Relaxed structures: amorphous SiO2/HfO2 with an oxide layer of 75% Nd and 25% Nb

Each slab has the added oxide between SiO2 below and HfO2 above. Learned potentials melted, quenched and relaxed it. DFT then relaxed only its middle, for up to 12 steps.

A slab (Hf24Nb2Nd6O110Si24), relaxed in r2SCAN:
166
Lattice="10.5 0 0 0 10.5 0 0 0 29" pbc="T T F"
O 8.124 0.929 5.038
O 9.106 3.44 5.238
O 7.974 6.078 5.181
O 0.269 1.223 5.31
O 7.489 8.835 5.255
O 5.513 0.102 5.351
Si 9.298 1.867 5.676
Si 7.098 10.354 5.699
O 2.879 0.58 5.85
O 4.642 2.486 5.942
Si 7.268 7.373 5.935
Si 8.251 4.642 5.96
O 5.643 7.14 5.975
O 1.047 9.253 6.114
Si 1.318 0.357 6.23
Si 4.408 0.924 6.234
O 6.774 4.021 6.16
O 4.247 4.987 6.197
O 2.831 7.26 6.294
Si 5.257 3.793 6.629
Si 4.265 6.544 6.617
Si 1.547 7.996 7.021
O 7.22 0.104 7.311
O 9.171 1.807 7.296
O 9.016 5.047 7.349
O 0.276 7.023 7.303
O 8.074 7.434 7.368
O 4.71 0.629 7.824
O 1.049 0.831 7.767
Si 9.333 6.546 7.923
O 5.75 8.758 8.128
O 5.366 3.629 8.241
O 4.401 6.579 8.239
Si 10.263 1.562 8.448
O 2.059 8.61 8.428
Si 6.03 10.327 8.365
O 0.189 3.142 8.659
O 2.837 3.448 8.801
Si 5.087 7.699 9.214
Si 4.314 3.476 9.479
O 9.533 6.575 9.527
Si 1.427 3.58 9.555
O 6.412 0.002 9.924
O 10.207 0.928 9.922
O 1.246 5.118 9.983
Si 2.314 8.692 9.998
O 6.233 7.079 10.119
O 3.906 8.41 10.156
O 4.453 2.07 10.281
Si 0.356 6.321 10.529
O 1.724 10.079 10.517
O 4.49 4.62 10.626
O 1.456 2.585 10.832
O 1.371 7.566 10.769
Si 1.031 0.967 11.042
Nd 7.646 5.855 11.191
Si 6.677 0.082 11.539
O 7.951 1.105 11.647
Si 4.125 1.663 11.823
O 10.091 6.024 11.89
O 2.626 1.081 12.139
O 5.339 0.694 12.28
Si 4.702 4.566 12.291
O 6.945 9.155 12.289
O 0.101 1.075 12.423
O 6.316 4.538 12.486
Si 9.048 1.666 12.718
O 4.064 3.067 12.703
O 9.109 3.268 12.886
O 3.915 5.654 13.135
O 7.782 6.829 13.198
Si 6.986 8.186 13.646
Nd 0.851 6.804 13.711
Nd 1.766 2.579 13.779
O 8.681 0.978 14.123
Nd 7.996 4.7 14.412
O 1.569 4.804 14.42
O 5.631 7.825 14.394
O 7.974 8.918 14.735
O 1.853 0.121 15.052
O 2.497 7.924 15.162
O 0.059 8.598 15.219
O 9.809 5.975 15.272
Nd 4.319 6.307 15.394
O 3.195 2.269 15.547
O 5.989 4.486 15.576
Nb 8.003 0.127 15.669
Si 1.531 9.123 15.66
O 6.504 1.18 15.892
O 0.714 2.673 16.096
O 8.445 3.239 16.201
Hf 0.957 4.769 16.36
O 9.543 0.572 16.654
Nb 2.227 1.229 16.651
Hf 9.345 7.619 16.681
Hf 6.428 3.042 16.82
O 2.798 4.848 17.008
O 7.819 9.342 17.222
O 1.525 9.581 17.242
O 7.867 6.527 17.266
O 0.558 6.555 17.338
Hf 9.576 2.337 17.576
O 3.669 0.679 17.673
O 4.791 3.156 17.962
O 4.347 6.639 18.004
O 0.275 4.067 18.195
O 0.915 1.433 18.416
O 7.548 1.51 18.391
O 7.328 4.187 18.401
O 9.829 8.245 18.649
Hf 3.878 4.807 18.738
Hf 0.776 9.852 19.14
Hf 7.573 9.875 19.101
Hf 7.387 6.208 19.164
Hf 0.524 6.632 19.337
O 6.677 8.093 19.356
Hf 4.244 1.55 19.455
Nd 4.225 8.329 19.541
O 2.845 2.958 19.58
O 1.818 8.128 19.588
O 9.472 2.641 19.75
Hf 0.906 3.159 19.832
Hf 7.467 2.909 19.902
O 2.072 5.289 19.914
O 5.659 10.44 19.881
O 2.533 0.073 20.017
O 5.674 5.442 19.978
O 9.251 5.689 19.986
O 9.363 10.371 19.96
O 5.628 2.69 20.293
O 0.558 1.496 21.611
O 4.058 1.503 21.608
O 7.558 1.503 21.61
O 0.561 6.746 21.615
O 4.058 6.755 21.613
O 7.557 6.756 21.615
O 0.56 4.22 21.806
O 4.059 4.228 21.809
O 7.562 4.23 21.803
O 0.558 9.47 21.796
O 4.059 9.477 21.81
O 7.557 9.477 21.808
Hf 2.307 0.09 22.09
Hf 5.808 0.094 22.095
Hf 9.309 0.093 22.091
Hf 2.308 5.342 22.098
Hf 5.81 5.346 22.094
Hf 9.312 5.344 22.097
Hf 0.558 2.753 23.196
Hf 4.057 2.755 23.194
Hf 7.559 2.759 23.192
Hf 0.558 8.008 23.195
Hf 4.058 8.005 23.199
Hf 7.558 8.009 23.2
O 2.307 1.46 23.562
O 5.805 1.465 23.565
O 9.307 1.463 23.563
O 2.306 3.902 23.626
O 5.811 3.906 23.618
O 9.309 3.905 23.623
O 2.311 6.713 23.569
O 5.806 6.715 23.567
O 9.309 6.715 23.568
O 2.303 9.155 23.621
O 5.809 9.157 23.627
O 9.312 9.157 23.619

A slab (Hf24Nb2Nd6O110Si24), relaxed in r2SCAN:
166
Lattice="10.5 0 0 0 10.5 0 0 0 29" pbc="T T F"
O 7.371 4.934 5.119
O 4.651 5.591 5.091
O 2.756 3.813 5.327
O 6.246 7.569 5.305
O 1.428 1.684 5.366
O 9.384 2.866 5.36
O 9.777 0.232 5.63
Si 6.162 5.963 5.608
O 4.251 1.66 5.793
Si 10.389 1.69 5.934
Si 8.045 3.649 5.947
Si 3.29 5.213 5.909
O 2.093 6.323 5.921
O 6.211 10.37 5.931
Si 2.782 2.344 6.015
O 6.855 2.518 5.97
O 8.3 8.687 6.079
O 0.492 8.458 6.269
Si 6.706 8.83 6.251
Si 5.757 1.38 6.406
Si 9.676 9.382 6.514
Si 1.117 7.121 6.96
O 6.214 5.723 7.213
O 8.59 4.231 7.387
O 3.717 4.89 7.439
O 10.267 6.33 7.446
O 10.495 1.789 7.566
O 2.528 2.356 7.633
O 6.161 8.542 7.748
O 5.701 1.542 8.018
O 9.468 9.701 8.085
Si 9.78 4.975 8.212
Si 5.046 5.304 8.245
O 2.06 7.514 8.231
O 0.676 4.146 8.251
Si 1.121 2.605 8.407
O 4.45 6.505 9.133
Si 3.315 7.643 9.199
O 5.759 4.336 9.32
Si 6.288 8.783 9.413
O 4.201 8.958 9.447
O 7.864 8.277 9.511
Si 5.469 1.213 9.551
Si 9.206 9.159 9.612
O 9.173 5.261 9.671
O 1.357 1.858 9.822
O 3.908 1.067 9.886
O 6.345 10.399 9.885
O 0.07 8.332 9.999
O 9.414 2.766 10.594
Si 2.772 1.887 10.657
O 6.06 2.262 10.696
O 3.181 3.442 10.711
O 2.588 7.456 10.704
O 9.002 10.219 10.822
Si 6.039 3.922 10.855
O 5.908 8.169 10.947
Si 9.078 4.26 10.95
Si 1.142 8.206 11.187
O 7.497 4.297 11.548
O 1.832 9.578 11.654
Nb 4.22 8.459 11.811
Nd 10.409 1.139 11.863
O 4.995 4.628 11.876
O 2.358 1.466 12.12
Si 3.404 4.258 12.111
O 10.082 4.843 12.079
O 2.23 5.383 12.091
O 0.449 7.283 12.325
Nd 6.983 0.358 12.386
O 4.488 10.137 12.484
Si 0.765 5.734 12.72
O 4.826 7.485 13.144
O 8.699 1.245 13.332
O 6.026 2.353 13.507
O 3.211 3.53 13.517
Hf 2.524 0.028 13.625
O 2.336 8.53 13.934
Nb 7.341 3.817 13.973
O 0.777 0.661 14.126
O 7.078 5.594 14.155
O 9.1 3.65 14.277
O 0.791 5.545 14.319
O 6.702 0.214 15.013
O 3.416 6.188 14.978
O 3.729 0.659 15.051
Hf 2.423 4.372 15.164
Si 2.7 7.647 15.231
O 8.111 8.459 15.211
Hf 5.246 1.803 15.376
Nd 5.789 7.017 15.404
Nd 9.764 1.736 15.452
O 6.851 3.29 15.817
Nd 9.797 7.012 15.844
O 1.111 3.11 15.927
O 3.957 8.423 15.903
O 4.07 3.422 16.038
Si 7.415 9.674 16.06
O 1.493 7.547 16.275
O 8.565 0.005 16.946
O 6.249 8.901 16.895
O 9.319 3.637 17.129
O 5.375 0.896 17.245
O 2.16 5.093 17.249
O 8.24 5.943 17.215
O 5.486 5.635 17.399
Hf 4.216 9.67 17.435
O 2.315 10.207 17.467
Hf 7.43 4.04 17.715
Hf 0.656 3.701 17.88
Hf 3.929 4.144 17.967
O 10.175 7.622 18.12
O 0.168 1.745 18.218
O 2.514 2.788 18.599
O 5.557 3.205 18.552
O 7.809 2.208 18.704
Nd 1.843 7.024 18.712
O 4.088 8.031 18.673
Hf 9.052 0.604 18.898
Hf 1.937 0.85 18.982
Hf 5.906 1.347 19.14
Hf 8.812 6.581 19.076
Hf 5.546 6.753 19.126
O 7.255 7.708 19.3
O 3.998 0.22 19.421
O 0.216 5.135 19.354
O 7.342 5.049 19.522
O 3.864 5.39 19.54
O 0.308 10.211 19.596
O 7.269 10.388 19.563
O 2.072 1.106 21.181
O 5.566 1.105 21.175
O 9.075 1.108 21.173
O 2.072 6.355 21.178
O 5.569 6.356 21.178
O 9.073 6.358 21.175
O 2.07 3.833 21.371
O 5.567 3.834 21.367
O 9.069 3.836 21.368
O 2.072 9.081 21.369
O 5.568 9.084 21.373
O 9.072 9.088 21.369
Hf 0.319 4.952 21.661
Hf 3.818 4.953 21.663
Hf 7.319 4.953 21.661
Hf 0.323 10.204 21.662
Hf 3.82 10.202 21.667
Hf 7.32 10.201 21.66
Hf 2.069 2.368 22.763
Hf 5.568 2.367 22.756
Hf 9.069 2.366 22.756
Hf 2.07 7.617 22.761
Hf 5.57 7.616 22.762
Hf 9.071 7.62 22.758
O 0.32 1.078 23.133
O 3.821 1.079 23.135
O 7.321 1.078 23.126
O 0.32 6.329 23.129
O 3.819 6.328 23.133
O 7.321 6.328 23.13
O 0.317 3.519 23.186
O 3.82 3.52 23.189
O 7.317 3.517 23.182
O 0.32 8.771 23.187
O 3.818 8.769 23.193
O 7.32 8.769 23.186

A slab (Hf24Nb2Nd6O110Si24), relaxed in r2SCAN:
166
Lattice="10.5 0 0 0 10.5 0 0 0 30" pbc="T T F"
O 0.847 8.879 5.352
O 0.932 1.259 5.568
O 0.265 6.257 5.679
O 2.784 7.264 5.694
Si 1.23 7.497 6.122
Si 0.783 10.255 6.203
O 1.045 3.868 6.273
O 8.918 4.305 6.341
O 5.348 8.243 6.304
O 4.71 5.647 6.432
Si 10.377 4.962 6.586
Si 4.135 7.156 6.551
Si 1.398 2.364 6.697
O 9.794 10.191 6.799
O 8.168 1.87 6.923
O 2.973 2.084 6.998
O 4.761 0.127 7.088
O 6.418 3.913 7.119
O 2.071 10.156 7.221
Si 7.937 3.423 7.296
O 7.31 9.97 7.304
Si 5.804 9.42 7.372
Si 8.584 0.428 7.546
Si 3.33 0.616 7.628
Si 5.347 4.935 7.748
O 1.03 7.616 7.752
O 0.608 2.029 8.078
O 10.328 5.417 8.148
O 3.703 7.353 8.11
O 4.253 4.157 8.657
O 5.888 6.121 8.77
O 8.192 3.64 8.869
Si 0.256 6.779 8.917
O 5.713 8.797 8.876
O 9.165 0.664 9.068
O 3.46 0.611 9.235
Si 4.938 7.411 9.166
O 6.335 0.934 9.45
O 9.512 7.769 9.409
Si 0.896 2.113 9.719
O 2.216 3.084 9.974
Si 7.82 0.638 10.08
Si 3.722 3.613 10.073
Si 4.852 0.927 10.187
O 1.103 6.445 10.211
O 10.366 3.259 10.291
Si 8.768 3.392 10.346
O 0.78 0.802 10.6
O 4.692 2.474 10.645
O 7.854 9.63 10.585
O 4.485 7.245 10.705
Si 8.889 8.375 10.805
O 8.183 1.978 10.998
O 3.614 4.808 11.21
O 8.642 4.657 11.328
O 7.985 7.201 11.44
O 5.034 10.407 11.41
O 6.157 5.324 11.553
Nd 1.707 9.345 11.627
Si 4.701 5.955 11.694
O 9.981 9.002 11.801
Nd 1.126 4.951 11.973
Si 7.659 5.752 12.067
O 2.849 0.649 12.419
O 1.984 7.097 12.629
Si 4.198 10.457 12.849
Nd 9.642 0.76 12.913
O 7.49 0.198 13.086
O 3.775 8.874 13.097
O 0.161 2.848 13.178
O 4.465 6.379 13.243
O 7.803 5.683 13.621
Si 3.2 7.418 13.616
O 0.834 10.184 14.031
O 5.04 0.541 14.093
O 1.953 4.46 14.085
Si 1.086 3.174 14.47
Nb 6.873 10.412 14.8
O 2.084 1.91 14.907
O 7.007 8.651 14.937
O 8.573 1.043 15.243
O 2.884 7.407 15.152
Si 1.548 0.356 15.319
Nd 6.429 6.18 15.357
O 0.16 3.383 15.816
O 2.915 10.154 15.854
Nd 4.275 2.021 16.166
O 5.338 4.131 16.206
O 6.067 0.617 16.51
O 0.513 0.612 16.55
Nb 9.1 2.258 16.617
O 7.98 3.658 16.557
O 5.191 7.632 16.666
Hf 3.386 8.349 16.832
O 7.239 6.085 17.509
Nd 1.276 4.347 17.767
O 2.431 6.701 17.815
O 2.609 2.154 17.964
Hf 6.303 4.267 18.001
O 8.067 1.569 18.084
O 10.333 2.469 18.316
O 2.179 9.32 18.328
O 5.267 2.389 18.401
O 10.307 5.998 18.434
O 7.349 9.265 18.399
O 4.743 9.383 18.376
Hf 1.018 0.637 18.607
O 5.04 5.736 18.593
Hf 6.159 7.573 18.556
O 10.21 9.337 18.59
Hf 6.302 0.478 18.66
Hf 0.929 7.691 18.906
O 7.773 4.055 19.47
O 2.517 4.23 19.647
Hf 3.708 2.447 19.833
Hf 8.941 2.314 19.938
Hf 8.968 5.704 19.931
O 7.718 7.348 19.937
Hf 8.724 9.259 19.942
Hf 3.662 5.851 20.008
Hf 3.538 9.421 20.012
O 2.449 0.692 20.078
O 7.665 0.565 20.242
O 4.962 0.588 20.333
O 10.264 0.712 20.314
O 2.401 7.595 20.286
O 4.973 7.664 20.341
O 4.888 4.065 20.479
O 10.119 4.052 20.47
O 10.16 7.565 20.486
O 3.798 2.348 22.062
O 9.045 2.346 22.059
O 3.793 5.839 22.065
O 9.043 5.839 22.066
O 3.796 9.338 22.066
O 9.045 9.336 22.064
O 1.071 2.342 22.259
O 6.322 2.341 22.255
O 1.068 5.841 22.268
O 6.32 5.84 22.262
O 1.071 9.339 22.262
O 6.321 9.339 22.259
Hf 5.209 0.591 22.548
Hf 10.459 0.591 22.546
Hf 5.205 4.09 22.547
Hf 5.206 7.588 22.549
Hf 10.456 4.09 22.552
Hf 10.456 7.59 22.555
Hf 2.543 2.341 23.646
Hf 7.793 2.341 23.643
Hf 7.791 5.839 23.649
Hf 2.542 9.339 23.65
Hf 7.791 9.339 23.647
Hf 2.542 5.839 23.651
O 3.836 0.592 24.018
O 9.085 0.593 24.013
O 3.834 4.09 24.021
O 9.085 4.089 24.023
O 3.833 7.589 24.02
O 9.083 7.59 24.025
O 1.396 0.591 24.073
O 6.646 0.592 24.072
O 1.393 4.089 24.078
O 6.643 4.089 24.072
O 1.393 7.592 24.082
O 6.643 7.591 24.075
